Relaxed crystal structures

Fe5GaAl2 (I4/mmm), relaxed in OFR2:
{"group": "I4/mmm", "cell": {"a": 5.662, "c": 5.674}, "sites": [["Fe", "2a", 0, 0, 0], ["Fe", "8f", 0.25, 0.25, 0.25], ["Ga", "2b", 0, 0, 0.5], ["Al", "4c", 0, 0.5, 0]]}
